Relaxed surfaces of Mg3Ni20B6 (Fm-3m)

Miller indices refer to the conventional cell with roughly a = 10.5 Å. A slab's termination, or an adsorbate's site, needn't be the most stable one. Unless it was free, the lattice is the bulk crystal's, which may come from another functional.

A (111) slab (12 B, 6 Mg and 40 Ni atoms), relaxed in r2SCAN with the first 23 atoms held:
58
Lattice="7.3997 0 0 -3.6998 6.4083 0 0 0 25.4607" pbc="T T F"
Ni 0 1.959 10.874
Ni -2.003 5.429 10.874
Ni 2.003 5.429 10.874
Ni 3.7 0.681 11.144
Ni 2.44 2.864 11.144
Ni 4.96 2.864 11.144
B 1.695 0.979 11.565
B 5.704 0.979 11.565
B 3.7 4.451 11.565
Mg 0 4.272 11.691
Ni 0 0 12.259
Ni -1.18 2.136 13.202
Ni 1.18 2.136 13.202
Mg 3.7 2.136 13.202
Ni -2.44 4.319 13.202
Ni 2.44 4.319 13.202
Ni -1.26 6.362 13.202
Ni 1.26 6.362 13.202
Ni 0 4.272 14.145
Mg 0 0 14.712
B -1.695 3.293 14.838
B 1.695 3.293 14.838
B 0 6.23 14.838
Mg 0 4.272 6.621
Ni 2.424 0.018 7.29
Ni 4.976 0.018 7.29
Ni 1.228 2.09 7.29
Ni 6.172 2.09 7.29
Ni 2.504 4.3 7.29
Ni 4.896 4.3 7.29
Ni 0 0 7.99
Mg 3.7 2.136 8.392
B 0 1.916 8.838
B -2.04 5.45 8.838
B 2.04 5.45 8.838
Ni -1.239 3.557 9.189
Ni 1.239 3.557 9.189
Ni 0 5.702 9.189
Ni 1.728 0.997 9.505
Ni 5.672 0.997 9.505
Ni 3.7 4.413 9.505
Ni 2.425 1.4 15.285
Ni 4.975 1.4 15.285
Ni 3.7 3.608 15.285
Ni 0 2.301 15.518
Ni -1.707 5.258 15.518
Ni 1.707 5.258 15.518
Ni -1.725 3.276 16.894
Ni 1.725 3.276 16.894
Ni 0 6.264 16.894
Ni 1.224 0.707 17.244
Ni 6.176 0.707 17.244
Ni 3.7 4.995 17.244
B 0 2.374 17.52
B -1.644 5.221 17.52
B 1.644 5.221 17.52
Mg 3.7 2.136 17.806
Ni 0 4.272 18.195

A (100) slab (12 B, 6 Mg and 40 Ni atoms), relaxed in r2SCAN:
58
Lattice="7.3997 0 0 0 7.3997 0 0 0 25.2216" pbc="T T F"
B 0 0 7.649
Mg 0 3.7 7.571
Ni 1.288 1.336 8.209
Ni 6.112 1.336 8.209
Ni 1.288 6.064 8.209
Ni 6.112 6.064 8.209
Ni 3.7 1.714 8.746
Ni 3.7 5.686 8.746
Ni 2.265 3.7 8.85
Ni 5.134 3.7 8.85
Mg 0 0 9.997
Ni 2.514 0 10.032
Ni 4.885 0 10.032
B 1.992 1.999 9.985
B 5.408 1.999 9.985
Ni 0 2.542 9.997
Ni 0 4.858 9.997
B 1.992 5.4 9.985
B 5.408 5.4 9.985
Ni 3.7 2.039 11.146
Ni 3.7 5.361 11.146
Ni 1.965 3.7 11.237
Ni 5.435 3.7 11.237
Ni 1.257 1.274 11.781
Ni 6.143 1.274 11.781
Ni 1.257 6.126 11.781
Ni 6.143 6.126 11.781
B 3.7 3.7 12.394
Mg 3.7 0 12.55
Mg 0 3.7 12.672
B 0 0 12.827
Ni 2.443 2.426 13.44
Ni 4.957 2.426 13.44
Ni 2.443 4.973 13.44
Ni 4.957 4.973 13.44
Ni 1.735 0 13.984
Ni 5.665 0 13.984
Ni 0 1.661 14.075
Ni 0 5.738 14.075
Ni 3.7 1.158 15.225
B 1.708 1.7 15.236
B 5.692 1.7 15.236
Ni 1.185 3.7 15.19
Mg 3.7 3.7 15.225
Ni 6.214 3.7 15.19
B 1.708 5.699 15.236
B 5.692 5.699 15.236
Ni 3.7 6.242 15.225
Ni 1.434 0 16.371
Ni 5.965 0 16.371
Ni 0 1.986 16.475
Ni 0 5.414 16.475
Ni 2.412 2.364 17.012
Ni 4.988 2.364 17.012
Ni 2.412 5.036 17.012
Ni 4.988 5.036 17.012
B 3.7 3.7 17.572
Mg 3.7 0 17.651

A (110) slab (18 B, 9 Mg and 60 Ni atoms), relaxed in r2SCAN with the first 29 atoms held:
87
Lattice="7.3997 0 0 0 10.4647 0 0 0 24.2398" pbc="T T F"
Ni 1.26 1.782 10.94
Ni 6.14 1.782 10.94
Ni 3.7 5.232 10.86
Ni 1.26 8.683 10.94
Ni 6.14 8.683 10.94
Ni 0 4.033 11.377
B 1.695 5.232 11.376
B 5.704 5.232 11.376
Ni 0 6.432 11.377
B 2.004 0 11.684
B 5.395 0 11.684
Ni 3.7 1.2 11.683
Ni 3.7 9.265 11.683
Ni 2.44 3.45 12.12
Ni 4.96 3.45 12.12
Ni 2.44 7.014 12.12
Ni 4.96 7.014 12.12
Ni 0 0 12.2
Ni 2.003 1.2 13.38
Ni 5.396 1.2 13.38
B 3.7 2.398 13.38
Mg 0 2.616 13.38
Ni 1.18 5.232 13.38
Mg 3.7 5.232 13.38
Ni 6.22 5.232 13.38
Mg 0 7.849 13.38
B 3.7 8.067 13.38
Ni 2.003 9.265 13.38
Ni 5.396 9.265 13.38
Ni 0 0 7.263
Ni 2.493 3.527 7.434
Ni 4.907 3.527 7.434
Ni 2.493 6.937 7.434
Ni 4.907 6.937 7.434
Ni 3.7 1.199 7.683
Ni 3.7 9.266 7.683
B 2.02 0 7.752
B 5.38 0 7.752
Ni 0 3.968 7.938
Ni 0 6.497 7.938
B 1.619 5.232 8.02
B 5.781 5.232 8.02
Ni 1.28 1.773 8.357
Ni 6.12 1.773 8.357
Ni 1.28 8.692 8.357
Ni 6.12 8.692 8.357
Ni 3.7 5.232 8.468
Mg 0 0 9.689
Ni 2.528 0 9.695
Ni 4.872 0 9.695
Mg 3.7 2.604 9.697
B 0 2.823 9.655
Ni 1.688 4.024 9.694
Ni 5.712 4.024 9.694
Ni 1.688 6.441 9.694
Ni 5.712 6.441 9.694
B 0 7.641 9.655
Mg 3.7 7.86 9.697
Ni 0 0 14.625
Ni 2.439 3.431 14.663
Ni 4.961 3.431 14.663
Ni 2.439 7.034 14.663
Ni 4.961 7.034 14.663
B 2.019 0 15.019
B 5.381 0 15.019
Ni 3.7 1.225 15.062
Ni 3.7 9.24 15.062
Ni 0 4.053 15.27
Ni 0 6.412 15.27
B 1.735 5.232 15.374
B 5.664 5.232 15.374
Ni 1.249 1.76 15.926
Ni 6.151 1.76 15.926
Ni 1.249 8.705 15.926
Ni 6.151 8.705 15.926
Ni 3.7 5.232 16.105
Ni 2.546 0 16.903
Ni 4.854 0 16.903
B 0 2.901 16.894
B 0 7.564 16.894
Ni 1.584 4.05 17.007
Ni 5.816 4.05 17.007
Ni 1.584 6.414 17.007
Ni 5.816 6.414 17.007
Mg 3.7 2.609 17.098
Mg 3.7 7.856 17.098
Mg 0 0 17.391

A (311) slab (24 B, 12 Mg and 80 Ni atoms), relaxed in r2SCAN with the first 42 atoms held:
116
Lattice="7.3997 0 0 -3.6998 12.271 0 0 0 26.6795" pbc="T T F"
Ni 1.697 4.974 11.039
Ni 5.703 4.974 11.039
B 3.7 9.017 11.137
Mg 0 8.924 11.335
B 1.695 2.929 11.401
B 5.704 2.929 11.401
Ni 3.7 3.395 11.621
Ni 2.44 7.429 11.552
Ni 4.96 7.429 11.552
Ni -1.26 11.487 11.621
Ni 1.26 11.487 11.621
Ni 0 6.508 11.762
Ni 0 2.416 12.486
Ni 3.7 5.529 12.627
Ni -2.44 9.708 12.627
Ni 2.44 9.708 12.627
Ni 2.44 1.495 12.695
Ni 4.96 1.495 12.695
B -1.695 5.996 12.847
B 1.695 5.996 12.847
Mg 0 0 12.913
B 0 12.178 13.11
Ni 1.697 3.951 13.209
Ni 5.703 3.951 13.209
Ni 0 10.132 13.47
Ni -1.18 7.809 13.701
Ni 1.18 7.809 13.701
Mg 3.7 7.809 13.701
Ni 0 5.485 13.932
Ni -1.697 11.667 14.194
Ni 1.697 11.667 14.194
B 0 3.44 14.293
Mg 3.7 3.347 14.49
B -1.695 9.622 14.556
B 1.695 9.622 14.556
Ni 1.26 1.851 14.708
Ni 6.14 1.851 14.708
Ni 2.44 5.909 14.776
Ni 4.96 5.909 14.776
Ni 3.7 10.088 14.776
Ni 3.7 0.931 14.917
Ni 0 9.109 15.641
Mg 0 6.761 7.133
Ni 3.7 8.938 7.316
Ni 2.552 6.671 7.608
Ni 4.848 6.671 7.608
Ni 3.7 4.226 7.726
Ni -1.854 10.538 7.938
Ni 1.854 10.538 7.938
Mg 0 2.28 8.105
B 3.7 2.25 8.211
B -1.992 8.517 8.239
B 1.993 8.517 8.239
Ni 2.41 0.728 8.367
Ni 4.99 0.728 8.367
Ni -1.239 4.871 8.496
Ni 1.239 4.871 8.496
Ni 0 8.937 8.529
Ni 3.7 12.016 8.579
Ni 2.373 3.039 9.418
Ni 5.026 3.039 9.418
Ni 3.7 7.961 9.415
Ni -1.222 7.085 9.523
Ni 1.222 7.085 9.523
Ni 0 11.107 9.46
B -2.003 11.582 9.671
B 2.003 11.582 9.671
Mg 3.7 5.53 9.785
B 0 5.466 9.982
Ni -2.006 9.529 10.067
Ni 2.006 9.529 10.067
Ni 0 3.424 10.295
Ni 1.171 1.124 10.515
Mg 3.7 1.13 10.515
Ni 6.228 1.124 10.515
Ni 3.7 11.075 10.802
Ni 1.265 4.123 15.777
Ni 6.135 4.123 15.777
Ni 3.7 12.215 15.791
Ni -2.438 8.204 15.895
Ni 2.438 8.204 15.895
B 1.998 0.409 16.003
B 5.402 0.409 16.003
Mg 0 6.719 16.027
B 3.7 6.616 16.249
Ni -1.756 10.628 16.376
Ni 1.756 10.628 16.376
Ni 3.7 4.552 16.59
Mg 0 2.24 16.866
Ni 2.528 2.209 16.866
Ni 4.872 2.209 16.866
Ni 0 12.182 17.073
Ni 1.99 6.074 17.248
Ni 5.409 6.074 17.248
B 0 10.113 17.384
B 1.996 4.031 17.698
B 5.403 4.031 17.698
Mg 3.7 10.055 17.924
Ni 1.286 0.297 17.985
Ni 6.114 0.297 17.985
Ni 0 4.519 17.966
Ni -1.282 8.54 17.957
Ni 1.282 8.54 17.957
Ni 3.7 7.478 18.191
Ni 3.7 3.537 18.759
Ni 0 6.711 18.843
Ni -1.17 10.776 18.803
Ni 1.17 10.776 18.803
Ni 1.329 2.635 19.029
Ni 6.071 2.635 19.029
B -1.948 7.035 18.978
B 1.948 7.034 18.978
B 0 1.23 19.061
Mg 3.7 1.068 19.273
Ni 1.94 5.114 19.39
Ni 5.46 5.114 19.39
